Relaxed structures from a DFT study of La on B's site in Al7BN8 (Cm)

They can include metastable forms and reference structures, such as a clean host or a free molecule. Learned potentials proposed many of the starting structures, and made any amorphous part.

A periodic cell (Al105B14LaN120, charge -2), relaxed in r2SCAN:
240
Lattice="9.7746 -9.1373 5.2844 -9.7746 -9.1373 -5.2844 4.8652 -9.1373 -10.5552" pbc="T T T"
N -1.638 -20.241 -13.38
N -1.662 -16.384 -13.343
Al -5.008 -16.67 -13.165
Al 0.051 -22.873 -13.127
Al 0.037 -13.674 -13.144
N 0.867 -21.374 -12.263
La -2.402 -18.324 -12.291
N 0.499 -18.284 -12.268
N -4.245 -15.235 -12.285
N 0.842 -15.181 -12.275
Al -2.396 -15.071 -12.297
N 3.011 -21.334 -10.672
N 2.985 -15.216 -10.686
N -1.933 -12.178 -10.678
Al -4.918 -15.241 -10.561
Al -0.042 -12.183 -10.569
N 3.112 -12.183 -10.554
N 3.112 -24.372 -10.525
Al 0.125 -21.321 -10.527
N 3.079 -18.266 -10.526
N -1.782 -15.252 -10.546
Al 0.11 -15.231 -10.537
Al 4.874 -15.208 -10.539
Al 4.866 -9.146 -10.525
Al 0.088 -18.274 -10.402
N -1.725 -18.27 -10.087
N -4.286 -13.741 -9.65
N 0.581 -13.677 -9.651
Al 2.467 -13.679 -9.665
N 0.556 -10.68 -9.668
Al 2.421 -10.695 -9.693
N 5.488 -25.918 -9.602
Al 2.488 -22.871 -9.642
N 5.498 -22.828 -9.635
N 0.673 -19.823 -9.595
Al 2.531 -19.791 -9.627
N 5.471 -19.813 -9.637
Al 2.518 -16.751 -9.616
N -4.297 -16.736 -9.638
N 0.66 -16.721 -9.595
N 5.457 -16.712 -9.613
Al -2.406 -13.735 -9.646
N 5.5 -13.713 -9.619
N 5.5 -10.651 -9.605
Al -2.41 -16.675 -9.489
Al 4.94 -22.84 -7.864
Al 4.949 -19.779 -7.854
Al 9.815 -19.8 -7.862
Al 9.826 -16.746 -7.855
Al -4.817 -13.704 -7.866
Al 0.045 -13.727 -7.865
N 3.016 -13.624 -7.861
N 2.901 -10.841 -7.885
Al 4.755 -10.758 -7.878
Al -4.81 -10.669 -7.864
Al 0.071 -10.64 -7.867
N 3.027 -22.948 -7.803
N 7.896 -22.592 -7.804
N 7.898 -19.9 -7.813
Al 0.074 -19.821 -7.83
N 3.042 -19.668 -7.784
N 3.028 -16.875 -7.769
Al 4.934 -16.756 -7.831
Al 0.063 -16.724 -7.828
N 7.909 -16.647 -7.781
N 7.908 -13.965 -7.771
N -1.865 -13.838 -7.806
Al 4.926 -13.699 -7.841
N -6.728 -10.8 -7.808
N -1.852 -10.527 -7.809
N 2.908 -7.416 -7.815
N -1.861 -16.568 -7.694
N 0.75 -12.198 -7.051
B 2.388 -12.186 -7.068
N 0.662 -21.328 -6.969
Al 2.498 -21.314 -6.974
N 5.685 -21.31 -7.017
B 7.33 -21.286 -7.033
N 10.412 -21.307 -6.996
N 0.808 -18.272 -7.007
B 2.45 -18.261 -6.984
N 5.527 -18.273 -6.986
Al 7.362 -18.276 -6.982
N 10.573 -18.274 -7.011
B 7.338 -15.263 -7
N -4.079 -15.231 -7.004
B -2.432 -15.234 -6.957
N 0.649 -15.218 -6.974
Al 2.491 -15.208 -6.954
N 5.687 -15.235 -7.003
N 10.429 -15.243 -6.985
Al 7.365 -12.359 -6.985
B -7.296 -12.218 -7.035
N -4.217 -12.19 -7.017
Al -2.374 -12.182 -6.989
N 5.522 -12.172 -6.97
Al 2.569 -9.162 -6.958
N -4.06 -9.132 -7.029
B -2.419 -9.131 -7.008
N 0.687 -9.138 -7.007
N 5.028 -9.138 -7.018
N 2.912 -12.177 -5.611
N -6.771 -12.243 -5.509
N 2.968 -18.264 -5.397
N 12.733 -18.27 -5.387
N -1.906 -15.214 -5.36
N 7.862 -15.231 -5.382
N -1.854 -9.135 -5.429
N 2.954 -6.11 -5.402
Al 5.008 -21.319 -5.257
Al 4.867 -18.267 -5.27
N 7.989 -18.272 -5.257
Al 9.855 -18.269 -5.265
Al 0.008 -15.212 -5.25
Al 9.749 -15.226 -5.272
Al -4.864 -12.185 -5.297
N -1.74 -12.201 -5.267
Al 0.144 -12.197 -5.263
N 8.011 -12.153 -5.252
Al 0.055 -9.15 -5.281
Al -4.727 -9.14 -5.269
Al 0.104 -6.075 -5.257
N 3.132 -21.32 -5.249
Al 0.12 -18.27 -5.247
N 3.123 -15.188 -5.228
Al 4.994 -15.219 -5.245
Al 4.784 -12.167 -5.21
N -6.632 -9.157 -5.213
Al 4.795 -9.138 -5.171
N 2.965 -9.18 -5.144
Al -7.254 -10.76 -4.482
Al -7.26 -7.556 -4.46
Al 2.496 -19.821 -4.363
N 5.489 -19.771 -4.36
Al 7.37 -19.762 -4.36
Al -2.392 -16.781 -4.36
N 5.49 -16.776 -4.359
Al 7.368 -16.778 -4.357
N 10.34 -16.73 -4.361
Al 12.202 -16.714 -4.373
N 0.627 -13.725 -4.35
N 5.508 -13.683 -4.372
N -4.178 -10.685 -4.422
Al -2.311 -10.683 -4.397
N 5.505 -10.641 -4.377
N -4.199 -7.588 -4.426
Al -2.338 -7.591 -4.41
N 0.615 -4.542 -4.351
Al 2.49 -4.548 -4.377
N 0.615 -19.817 -4.349
N 0.607 -16.729 -4.344
Al 2.494 -16.693 -4.349
N -4.278 -13.676 -4.348
Al -2.381 -13.664 -4.347
Al 7.367 -13.673 -4.35
N 10.38 -13.735 -4.349
Al 2.544 -13.607 -4.304
N 0.577 -10.657 -4.338
N 0.553 -7.616 -4.336
Al 2.426 -7.645 -4.315
Al 2.497 -10.777 -4.249
Al 7.364 -10.735 -4.195
Al -4.68 -10.78 -2.655
Al -4.697 -7.516 -2.655
Al 0.071 -16.78 -2.565
Al 9.845 -16.769 -2.564
Al 4.948 -16.728 -2.581
Al 0.117 -13.698 -2.575
Al 9.832 -13.687 -2.569
Al 4.856 -13.642 -2.613
Al 0.082 -10.658 -2.558
Al 4.827 -10.719 -2.602
Al 0.029 -7.585 -2.556
Al 4.923 -7.635 -2.559
Al 0.068 -4.573 -2.581
N -1.849 -16.891 -2.515
N 7.922 -16.876 -2.517
N 3.041 -16.706 -2.52
N 2.971 -14.024 -2.457
N -1.819 -13.584 -2.51
N 7.936 -13.582 -2.518
N -1.865 -10.771 -2.51
N 3.02 -7.656 -2.502
N -1.893 -7.493 -2.521
N -1.844 -4.691 -2.526
N 3.038 -4.443 -2.546
N 7.938 -10.846 -2.409
N 2.955 -10.306 -2.392
Al 2.576 -12.171 -1.89
N 5.529 -15.192 -1.752
N 0.662 -18.292 -1.687
Al 2.509 -18.305 -1.692
N 0.784 -15.265 -1.719
Al -2.367 -15.231 -1.704
B 2.458 -15.248 -1.714
Al 7.365 -15.212 -1.716
N 10.558 -15.213 -1.722
B 12.169 -15.235 -1.729
B -2.397 -12.224 -1.696
N 0.69 -12.177 -1.727
N 5.743 -12.181 -1.708
B 7.341 -12.174 -1.67
N 5.522 -9.166 -1.732
Al 7.362 -9.152 -1.682
Al -2.437 -9.139 -1.699
N 0.766 -9.087 -1.707
B 2.428 -9.073 -1.679
B -2.424 -6.058 -1.706
N 0.645 -6.073 -1.704
Al 2.489 -6.057 -1.692
Al -2.388 -3.043 -1.721
N 0.818 -3.049 -1.739
N 2.984 -15.218 -0.176
N 7.874 -12.194 -0.062
N 2.967 -9.085 -0.063
Al 0.122 -15.234 0.025
Al 4.887 -15.223 -0.033
N 8.013 -15.208 0.012
Al 0.046 -12.189 -0.017
N 3.133 -12.166 -0.047
Al 5.003 -12.177 0.009
Al 9.766 -12.183 0.027
Al 0.105 -9.12 0.033
Al 4.866 -9.136 -0.009
N 8.017 -9.139 0.042
N 3.129 -6.088 0.037
Al 5.007 -6.092 0.033
Al 0.122 -3.051 0.017
Al 2.517 -13.653 0.859
N 5.48 -13.733 0.925
Al 7.364 -13.742 0.923
Al 2.497 -10.683 0.871
N 5.493 -10.631 0.923
Al 7.373 -10.629 0.926
Al 2.482 -7.568 0.943
N 5.502 -7.64 0.924
Al 2.515 -4.601 0.925
Al 9.847 -10.652 2.712
N 7.928 -10.53 2.766
B 7.343 -9.13 3.56

A periodic cell (Al105B14LaN120, charge -1, atomic moments summing to 0.4 μB), relaxed in r2SCAN:
240
Lattice="9.7746 -9.1373 5.2844 -9.7746 -9.1373 -5.2844 4.8652 -9.1373 -10.5552" pbc="T T T"
N -1.65 -20.229 -13.381
N -1.662 -16.349 -13.362
Al -5.01 -16.661 -13.167
Al 0.04 -22.87 -13.125
Al 0.035 -13.666 -13.133
N 0.854 -21.368 -12.262
La -2.395 -18.301 -12.316
N 0.485 -18.273 -12.27
N -4.248 -15.23 -12.281
N 0.84 -15.172 -12.267
Al -2.401 -15.057 -12.291
N 2.995 -21.329 -10.669
N 2.98 -15.208 -10.673
N -1.935 -12.172 -10.672
Al -4.923 -15.233 -10.558
Al -0.044 -12.176 -10.559
N 3.108 -24.363 -10.526
Al 0.114 -21.316 -10.525
N 3.074 -18.264 -10.53
N -1.785 -15.246 -10.543
Al 0.107 -15.222 -10.529
Al 4.869 -15.208 -10.538
N 3.108 -12.177 -10.539
Al 4.863 -9.136 -10.524
Al 0.073 -18.269 -10.403
N -1.746 -18.265 -10.099
N 0.557 -10.676 -9.653
Al 2.421 -10.693 -9.674
N 5.488 -25.905 -9.605
Al 2.475 -22.867 -9.639
N 5.492 -22.821 -9.628
N 0.658 -19.816 -9.594
Al 2.517 -19.784 -9.625
N 5.464 -19.809 -9.631
Al 2.509 -16.75 -9.619
N -4.304 -16.731 -9.634
N 0.65 -16.719 -9.594
N 5.456 -16.716 -9.618
N -4.29 -13.736 -9.647
Al -2.41 -13.728 -9.641
N 0.58 -13.67 -9.638
Al 2.464 -13.67 -9.647
N 5.491 -13.711 -9.618
N 5.493 -10.643 -9.605
Al -2.416 -16.668 -9.49
Al 4.932 -22.834 -7.856
Al 9.813 -19.793 -7.851
Al -4.825 -13.699 -7.865
Al 0.041 -13.719 -7.855
Al -4.819 -10.665 -7.863
Al 4.759 -10.748 -7.879
Al 0.066 -10.635 -7.857
N 3.018 -22.944 -7.801
N 7.894 -22.579 -7.791
N 7.896 -19.89 -7.802
Al 0.064 -19.817 -7.828
Al 4.939 -19.775 -7.847
N 3.031 -19.663 -7.782
N 3.023 -16.874 -7.775
Al 4.931 -16.758 -7.835
Al 0.057 -16.721 -7.827
Al 9.817 -16.743 -7.849
N 7.901 -16.647 -7.785
N 7.898 -13.961 -7.773
N -1.868 -13.827 -7.801
Al 4.923 -13.698 -7.842
N 3.01 -13.605 -7.826
N -6.737 -10.785 -7.806
N 2.902 -10.847 -7.848
N -1.857 -10.523 -7.802
N 2.906 -7.408 -7.817
N -1.868 -16.562 -7.693
N 0.651 -21.323 -6.967
Al 2.489 -21.309 -6.971
N 5.679 -21.304 -7.012
B 7.326 -21.278 -7.022
N 10.41 -21.299 -6.985
N 0.799 -18.268 -7.005
B 2.443 -18.263 -6.985
N 5.52 -18.269 -6.982
Al 7.355 -18.27 -6.973
N 10.572 -18.268 -7.003
B 7.329 -15.26 -7.005
N -4.087 -15.226 -7.002
B -2.441 -15.232 -6.954
N 0.643 -15.214 -6.97
Al 2.483 -15.219 -6.963
N 5.679 -15.233 -7.006
N 10.418 -15.238 -6.982
Al 7.364 -12.351 -6.991
B -7.308 -12.215 -7.028
N -4.228 -12.185 -7.015
Al -2.387 -12.176 -6.988
N 0.758 -12.192 -7.025
B 2.383 -12.18 -7.034
N 5.519 -12.168 -6.976
N -4.07 -9.128 -7.028
B -2.427 -9.128 -7.007
N 0.682 -9.131 -7.002
Al 2.561 -9.142 -6.966
N 5.032 -9.131 -7.018
N -6.782 -12.239 -5.507
N 2.924 -12.17 -5.506
N 2.962 -18.265 -5.395
N 12.731 -18.266 -5.374
N -1.92 -15.21 -5.358
N 7.849 -15.228 -5.381
N -1.867 -9.131 -5.426
N 2.95 -6.099 -5.4
Al 5.002 -21.314 -5.252
Al 4.862 -18.266 -5.267
Al 9.853 -18.265 -5.256
Al -0.013 -15.215 -5.253
Al 9.738 -15.222 -5.27
Al -4.878 -12.181 -5.297
N -1.756 -12.196 -5.262
Al 0.116 -12.192 -5.256
N 7.998 -12.151 -5.253
Al -4.735 -9.133 -5.268
Al 0.033 -9.137 -5.284
Al 0.098 -6.068 -5.254
N 3.125 -21.315 -5.247
Al 0.113 -18.267 -5.244
N 7.987 -18.267 -5.25
N 3.12 -15.207 -5.239
Al 4.995 -15.221 -5.247
Al 4.817 -12.164 -5.233
N -6.639 -9.142 -5.215
N 2.967 -9.149 -5.158
Al 4.801 -9.129 -5.174
Al -7.261 -10.75 -4.486
Al -7.263 -7.533 -4.477
Al 2.487 -19.82 -4.36
N 5.484 -19.767 -4.355
Al 7.365 -19.757 -4.355
Al -2.401 -16.777 -4.352
N 5.485 -16.771 -4.356
Al 7.364 -16.776 -4.352
Al 2.486 -16.705 -4.354
N 10.336 -16.723 -4.358
Al 12.198 -16.705 -4.373
N 5.495 -13.674 -4.368
Al 7.364 -13.671 -4.351
N -4.194 -10.681 -4.423
Al -2.332 -10.677 -4.397
N 5.486 -10.645 -4.364
N -4.205 -7.581 -4.426
Al -2.345 -7.584 -4.404
Al 2.482 -4.539 -4.375
N 0.605 -19.812 -4.345
N 0.601 -16.723 -4.344
N -4.293 -13.672 -4.347
Al -2.402 -13.661 -4.347
N 0.612 -13.724 -4.349
Al 2.506 -13.678 -4.346
N 10.367 -13.73 -4.346
Al 2.453 -10.697 -4.292
N 0.562 -10.649 -4.337
N 0.547 -7.612 -4.335
Al 2.418 -7.624 -4.322
N 0.606 -4.536 -4.347
Al 7.36 -10.729 -4.202
Al -4.692 -10.773 -2.655
Al -4.699 -7.5 -2.655
Al 0.068 -16.767 -2.564
Al 9.839 -16.762 -2.563
Al 4.947 -16.726 -2.579
Al 0.087 -13.689 -2.574
Al 4.897 -13.661 -2.598
Al 9.822 -13.681 -2.566
Al 0.05 -10.656 -2.557
Al 4.871 -10.686 -2.582
Al 0.024 -7.588 -2.556
Al 4.92 -7.625 -2.558
Al 0.064 -4.571 -2.576
N -1.851 -16.881 -2.509
N 7.917 -16.872 -2.513
N 3.034 -16.662 -2.522
N 2.988 -13.924 -2.496
N -1.836 -13.578 -2.511
N 7.921 -13.575 -2.514
N -1.881 -10.766 -2.512
N 3.013 -7.689 -2.504
N -1.897 -7.49 -2.516
N -1.848 -4.685 -2.516
N 3.03 -4.448 -2.544
N 7.922 -10.839 -2.41
N 2.973 -10.391 -2.439
Al 2.532 -12.166 -1.787
N 0.659 -18.277 -1.686
Al 2.506 -18.283 -1.694
Al -2.381 -15.226 -1.702
N 0.792 -15.237 -1.727
B 2.454 -15.206 -1.729
N 5.53 -15.195 -1.743
Al 7.368 -15.213 -1.71
N 10.551 -15.207 -1.721
B 12.163 -15.224 -1.729
B -2.415 -12.22 -1.693
N 0.668 -12.171 -1.719
N 5.72 -12.175 -1.706
B 7.337 -12.168 -1.667
N 5.521 -9.151 -1.722
Al -2.452 -9.132 -1.698
N 0.774 -9.104 -1.716
B 2.424 -9.102 -1.696
Al 7.364 -9.141 -1.675
N 0.641 -6.077 -1.704
Al 2.484 -6.07 -1.694
B -2.429 -6.046 -1.697
Al -2.391 -3.036 -1.708
N 0.811 -3.045 -1.735
N 2.982 -15.185 -0.2
N 7.861 -12.187 -0.064
N 2.964 -9.104 -0.089
Al 0.118 -15.222 0.023
Al 4.886 -15.216 -0.024
N 8.008 -15.202 0.019
Al 0.025 -12.184 -0.003
N 3.128 -12.159 -0.01
Al 5.002 -12.171 0.026
Al 9.756 -12.177 0.029
Al 0.1 -9.122 0.029
Al 4.865 -9.132 0.001
N 8.01 -9.132 0.048
N 3.123 -6.093 0.033
Al 5 -6.089 0.035
Al 0.117 -3.046 0.021
N 5.475 -13.727 0.933
Al 7.362 -13.736 0.932
Al 2.51 -13.65 0.888
Al 2.488 -10.674 0.897
N 5.49 -10.624 0.932
Al 7.371 -10.622 0.935
Al 2.479 -7.576 0.933
N 5.493 -7.636 0.929
Al 2.507 -4.603 0.921
Al 9.844 -10.643 2.717
N 7.925 -10.523 2.775
B 7.339 -9.128 3.569

A periodic cell (Al42B5LaN48), relaxed in HSE06:
96
Lattice="9.7657 0 0.0055 4.8829 -9.1373 0.0027 -0.0177 0 -10.5579" pbc="T T T"
Al 5.007 -0.002 -10.55
Al 5.018 -6.081 -10.541
N 12.918 -6.095 -10.542
Al 9.901 -3.06 -10.538
N 8.035 -3.046 -10.545
Al 0.025 -0.002 -10.545
N 3.114 -0.001 -10.487
Al 7.393 -7.517 -9.759
Al 2.511 -1.624 -9.76
N 10.421 -7.589 -9.717
Al 12.261 -7.591 -9.703
N 5.538 -1.552 -9.72
Al 7.378 -1.549 -9.706
N 5.501 -7.629 -9.61
Al 2.496 -4.631 -9.637
N 10.377 -4.598 -9.616
N 5.495 -4.543 -9.619
Al 7.38 -4.51 -9.633
N 10.385 -1.511 -9.608
N 8.146 -7.192 -8.107
N 3.264 -1.946 -8.107
Al 4.768 -7.556 -7.879
Al 9.973 -7.505 -7.929
Al 5.091 -1.635 -7.931
Al 9.651 -1.585 -7.878
N 12.652 -7.473 -7.821
N 3.033 -4.824 -7.786
Al 4.938 -4.597 -7.85
Al 9.822 -4.544 -7.846
N 7.918 -4.316 -7.781
N 7.769 -1.666 -7.824
La 7.436 -9.136 -7.061
N 5.548 -6.128 -7.006
B 12.201 -6.093 -7.003
N 10.61 -6.035 -6.975
Al 7.393 -5.934 -7.016
Al 2.51 -3.206 -7.019
N 5.728 -3.106 -6.978
B 7.318 -3.047 -7.005
N 10.431 -3.011 -7.004
N 0.227 -0.002 -7.015
N 5.391 -0.002 -6.994
Al 7.357 -0.001 -6.967
N 12.768 -6.103 -5.397
N 7.886 -3.037 -5.4
Al 4.895 -6.109 -5.279
N 7.994 -6.115 -5.267
Al 4.999 -3.059 -5.251
N 3.112 -3.026 -5.27
Al 9.778 -3.031 -5.276
Al 9.882 -6.082 -5.248
N 7.853 -0.002 -5.186
Al 9.706 -0.002 -5.19
Al 4.985 -0.002 -5.129
N 3.153 -0.001 -4.836
Al 2.503 -4.551 -4.383
N 5.503 -4.609 -4.367
Al 7.385 -4.59 -4.38
N 10.386 -4.531 -4.364
N 5.486 -7.613 -4.347
N 10.406 -7.574 -4.31
Al 12.252 -7.605 -4.317
N 5.524 -1.566 -4.313
Al 7.369 -1.536 -4.319
N 10.369 -1.527 -4.345
Al 7.382 -7.542 -4.215
Al 2.499 -1.598 -4.218
Al 4.964 -7.626 -2.556
N 7.935 -4.68 -2.552
Al 4.968 -4.568 -2.59
Al 9.851 -4.573 -2.587
N 3.053 -4.461 -2.555
Al 4.965 -1.56 -2.551
Al 9.848 -1.514 -2.553
N 12.82 -7.749 -2.491
Al 9.848 -7.581 -2.548
N 7.939 -1.392 -2.493
N 7.931 -7.422 -2.421
N 3.048 -1.719 -2.424
N 5.718 -6.085 -1.737
B 7.367 -6.053 -1.714
N 10.45 -6.066 -1.708
Al 12.285 -6.085 -1.703
B 2.484 -3.088 -1.717
N 5.567 -3.073 -1.711
Al 7.403 -3.055 -1.705
N 10.601 -3.055 -1.734
N 0.693 -0.001 -1.707
Al 2.53 -0.002 -1.691
N 5.716 -0.001 -1.748
B 7.363 -0.002 -1.722
N 7.871 -6.004 -0.198
N 2.988 -3.137 -0.201
N 7.913 -0.002 -0.138
Al 9.77 -6.074 -0.004
Al 4.888 -3.067 -0.007

A periodic cell (Al42B5LaN48, charge -1, net moment 1 μB), relaxed in HSE06:
96
Lattice="9.7657 0 0.0055 4.8829 -9.1373 0.0027 -0.0177 0 -10.5579" pbc="T T T"
Al 0.018 -0.005 -10.55
Al 9.877 -9.131 -10.549
Al 5.006 -6.09 -10.544
N 12.905 -6.089 -10.536
N 3.103 -0.008 -10.477
Al 2.509 -1.629 -9.758
N 10.408 -7.584 -9.707
Al 12.25 -7.581 -9.688
Al 7.385 -7.531 -9.735
Al 7.378 -4.509 -9.675
N 5.533 -1.549 -9.734
Al 7.376 -1.549 -9.745
N 5.492 -7.634 -9.608
Al 2.496 -4.622 -9.638
N 10.379 -4.593 -9.62
N 5.491 -4.547 -9.634
N 10.382 -1.516 -9.611
N 8.132 -7.227 -8.074
N 3.26 -1.948 -8.105
Al 4.765 -7.556 -7.879
Al 9.963 -7.514 -7.918
Al 4.939 -4.6 -7.862
Al 9.819 -4.541 -7.85
N 7.764 -1.665 -7.868
Al 5.092 -1.638 -7.944
Al 9.642 -1.595 -7.884
N 12.649 -7.469 -7.808
N 3.031 -4.825 -7.787
N 7.914 -4.332 -7.831
N 5.548 -6.127 -7.01
B 12.201 -6.098 -7.005
N 10.606 -6.038 -6.977
Al 7.394 -5.929 -7.01
Al 2.507 -3.211 -7.012
N 5.719 -3.112 -7.004
B 7.322 -3.054 -7.046
N 10.429 -3.014 -6.997
N 0.205 -0.006 -7.019
La 2.532 -0.022 -7.026
N 5.393 -0.012 -6.994
Al 7.364 -0.018 -6.964
N 7.871 -3.038 -5.528
N 12.776 -6.106 -5.395
Al 4.907 -6.105 -5.276
N 7.993 -6.093 -5.256
Al 5.019 -3.06 -5.258
N 3.123 -3.024 -5.269
Al 9.75 -3.03 -5.255
Al 9.88 -6.079 -5.246
N 7.845 -0.025 -5.174
Al 9.696 -0.002 -5.188
Al 5.011 -0.009 -5.121
N 8.058 -9.134 -4.819
N 5.489 -7.615 -4.35
Al 2.51 -4.551 -4.378
N 5.518 -4.607 -4.372
N 10.398 -4.538 -4.37
N 10.386 -1.513 -4.36
N 10.41 -7.571 -4.309
Al 12.255 -7.613 -4.312
Al 7.418 -4.529 -4.346
N 5.543 -1.574 -4.313
Al 7.409 -1.602 -4.282
Al 7.389 -7.531 -4.208
Al 2.509 -1.597 -4.21
Al 4.957 -7.639 -2.554
Al 4.991 -4.574 -2.592
N 3.069 -4.451 -2.553
Al 9.808 -4.543 -2.601
Al 4.988 -1.553 -2.553
Al 9.801 -1.543 -2.572
N 12.815 -7.708 -2.488
Al 9.839 -7.569 -2.546
N 7.902 -4.81 -2.497
N 7.925 -7.46 -2.41
N 3.064 -1.722 -2.421
N 7.906 -1.257 -2.434
Al 7.447 -3.052 -1.812
N 10.58 -9.113 -1.737
B 12.244 -9.098 -1.708
N 5.702 -6.11 -1.729
B 7.368 -6.091 -1.703
Al 12.279 -6.06 -1.704
N 10.442 -6.046 -1.715
B 2.497 -3.084 -1.718
N 5.592 -3.073 -1.726
N 10.625 -3.054 -1.731
N 0.684 -0.022 -1.714
Al 2.522 -0.022 -1.687
N 7.868 -6.035 -0.175
N 3.003 -3.134 -0.199
N 12.79 -9.108 -0.112
Al 9.767 -6.07 -0.01
Al 4.904 -3.068 -0.029
Al 9.914 -3.059 0.005
N 8.05 -3.046 -0.039

A periodic cell (Al42B5LaN48, charge -2), relaxed in HSE06:
96
Lattice="9.7657 0 0.0055 4.8829 -9.1373 0.0027 -0.0177 0 -10.5579" pbc="T T T"
Al 0.002 -0.006 -10.552
Al 9.857 -9.121 -10.544
Al 4.987 -6.095 -10.541
N 12.885 -6.081 -10.526
N 3.084 -0.01 -10.465
Al 7.366 -1.546 -9.781
N 10.388 -7.576 -9.692
Al 12.231 -7.569 -9.668
Al 7.37 -7.542 -9.706
Al 7.368 -4.506 -9.709
Al 2.497 -1.629 -9.749
N 5.519 -1.544 -9.743
N 5.476 -7.636 -9.599
Al 2.487 -4.611 -9.633
N 10.372 -4.585 -9.619
N 5.479 -4.548 -9.642
N 10.372 -1.517 -9.61
N 3.248 -1.945 -8.098
N 8.111 -7.25 -8.038
Al 5.083 -1.635 -7.951
Al 4.753 -7.555 -7.872
Al 9.945 -7.518 -7.901
Al 4.93 -4.6 -7.869
N 7.903 -4.343 -7.872
N 7.751 -1.657 -7.908
Al 9.626 -1.6 -7.885
N 12.638 -7.464 -7.793
N 3.022 -4.822 -7.782
Al 9.808 -4.534 -7.849
B 7.316 -3.057 -7.083
N 5.54 -6.123 -7.008
B 12.193 -6.098 -6.996
N 10.594 -6.036 -6.973
Al 7.389 -5.917 -6.995
Al 2.496 -3.209 -7
N 5.703 -3.113 -7.025
N 10.419 -3.011 -6.988
N 0.181 -0.007 -7.016
La 2.511 -0.043 -6.993
N 5.39 -0.016 -6.989
Al 7.365 -0.032 -6.956
N 7.85 -3.03 -5.626
N 12.775 -6.104 -5.391
Al 4.91 -6.095 -5.269
Al 5.032 -3.057 -5.261
N 3.127 -3.018 -5.266
N 7.986 -6.062 -5.238
Al 9.869 -6.069 -5.237
Al 9.71 -3.024 -5.229
N 7.831 -0.044 -5.157
Al 9.677 -0.003 -5.18
Al 5.022 -0.011 -5.111
N 8.068 -9.122 -4.804
N 5.521 -4.6 -4.37
Al 2.51 -4.545 -4.37
N 10.405 -4.537 -4.37
N 10.399 -1.5 -4.369
N 5.484 -7.614 -4.349
N 10.403 -7.564 -4.304
Al 12.249 -7.618 -4.306
Al 7.445 -4.448 -4.296
N 5.547 -1.575 -4.31
Al 7.387 -7.512 -4.196
Al 7.434 -1.672 -4.239
Al 2.513 -1.59 -4.199
Al 5.006 -4.576 -2.589
Al 9.752 -4.51 -2.611
Al 9.741 -1.571 -2.589
N 12.802 -7.668 -2.483
Al 4.941 -7.649 -2.55
Al 9.822 -7.554 -2.541
N 3.076 -4.441 -2.548
Al 5.004 -1.545 -2.548
N 7.912 -7.493 -2.395
N 7.867 -4.901 -2.449
N 3.072 -1.72 -2.412
N 7.87 -1.164 -2.392
Al 7.476 -3.051 -1.913
N 10.557 -9.086 -1.724
B 12.229 -9.054 -1.694
N 5.679 -6.131 -1.717
B 7.358 -6.13 -1.683
N 10.424 -6.025 -1.715
Al 12.261 -6.034 -1.701
B 2.496 -3.079 -1.715
N 5.601 -3.072 -1.731
N 10.638 -3.05 -1.727
N 0.664 -0.039 -1.716
Al 2.502 -0.039 -1.68
N 3.004 -3.13 -0.193
N 12.777 -9.078 -0.089
N 7.856 -6.061 -0.148
N 8.042 -3.044 -0.08
Al 9.754 -6.064 -0.01
Al 4.906 -3.066 -0.042
Al 9.902 -3.056 -0.006

A periodic cell (Al42B5LaN48, charge +2), relaxed in HSE06:
96
Lattice="9.7657 0 0.0055 4.8829 -9.1373 0.0027 -0.0177 0 -10.5579" pbc="T T T"
Al 4.897 -9.124 -10.538
Al 9.893 -9.13 -10.544
Al 5.013 -6.071 -10.539
N 12.912 -6.101 -10.541
Al 9.901 -3.056 -10.539
N 8.041 -3.034 -10.537
N 3.114 -0.003 -10.47
Al 2.506 -1.633 -9.822
N 10.386 -7.576 -9.683
Al 12.245 -7.586 -9.699
Al 7.372 -7.527 -9.744
Al 2.498 -4.636 -9.653
N 5.546 -1.548 -9.72
Al 7.387 -1.53 -9.727
N 5.493 -7.622 -9.602
N 10.382 -4.587 -9.61
N 5.494 -4.533 -9.614
Al 7.381 -4.499 -9.631
N 10.398 -1.499 -9.596
N 3.311 -2.044 -8.157
N 8.075 -7.284 -8.021
Al 4.777 -7.505 -7.885
Al 9.948 -7.519 -7.895
Al 5.162 -1.651 -7.938
Al 9.651 -1.595 -7.891
N 12.657 -7.478 -7.805
N 3.04 -4.847 -7.799
Al 4.953 -4.589 -7.848
Al 9.83 -4.537 -7.844
N 7.928 -4.329 -7.771
N 7.772 -1.641 -7.806
La 2.541 -0.183 -7.153
N 5.134 -9.096 -6.991
Al 12.209 -9.126 -6.954
N 5.542 -6.106 -6.986
B 12.2 -6.098 -6.99
N 10.601 -6.039 -6.971
Al 7.383 -5.937 -6.973
Al 2.505 -3.266 -6.996
N 5.747 -3.105 -6.971
B 7.338 -3.071 -6.973
N 10.442 -2.993 -7
N 5.372 -0.019 -7.003
N 12.754 -6.091 -5.399
N 7.883 -3.028 -5.394
Al 4.887 -6.088 -5.262
N 3.114 -3.008 -5.277
Al 9.774 -3.018 -5.262
N 12.749 -9.126 -5.199
N 7.995 -6.084 -5.241
Al 9.879 -6.064 -5.234
Al 5.005 -3.043 -5.243
Al 9.841 -9.117 -5.146
Al 14.607 -9.11 -5.14
N 7.975 -9.106 -4.93
N 5.498 -4.588 -4.359
Al 7.382 -4.571 -4.352
Al 2.502 -4.537 -4.37
N 10.39 -4.514 -4.359
N 5.476 -7.583 -4.326
N 10.391 -7.574 -4.314
Al 12.244 -7.595 -4.315
N 5.499 -1.53 -4.318
Al 7.36 -1.518 -4.319
N 10.366 -1.513 -4.341
Al 7.368 -7.511 -4.22
Al 2.484 -1.584 -4.228
Al 4.97 -4.559 -2.58
Al 9.852 -4.56 -2.58
N 3.055 -4.447 -2.553
N 12.81 -7.746 -2.494
Al 4.958 -7.61 -2.536
Al 9.847 -7.571 -2.542
N 7.936 -4.682 -2.528
Al 4.971 -1.542 -2.544
Al 9.841 -1.502 -2.545
N 7.931 -1.379 -2.498
N 7.929 -7.421 -2.421
N 3.049 -1.692 -2.435
N 5.571 -9.129 -1.693
Al 7.408 -9.12 -1.681
N 10.596 -9.122 -1.737
B 12.244 -9.122 -1.725
N 5.719 -6.075 -1.725
B 7.371 -6.052 -1.703
N 10.452 -6.057 -1.707
Al 12.286 -6.078 -1.705
B 2.48 -3.073 -1.732
N 5.574 -3.059 -1.719
Al 7.407 -3.046 -1.703
N 10.607 -3.038 -1.731
N 7.875 -6.011 -0.168
N 3.005 -3.143 -0.217
N 12.785 -9.123 -0.136
Al 9.774 -6.06 -0.007
Al 4.904 -3.066 -0.02
